Relaxed crystal structures

CeMnO3 (Pnma), relaxed in r2SCAN+U:
{"group": "Pnma", "cell": {"a": 5.779, "b": 7.775, "c": 5.455}, "sites": [["Ce", "4c", 0.0637, 0.25, 0.9864], ["Mn", "4b", 0, 0, 0.5], ["O", "4c", 0.4729, 0.25, 0.0966], ["O", "8d", 0.312, 0.0498, 0.7088]]}
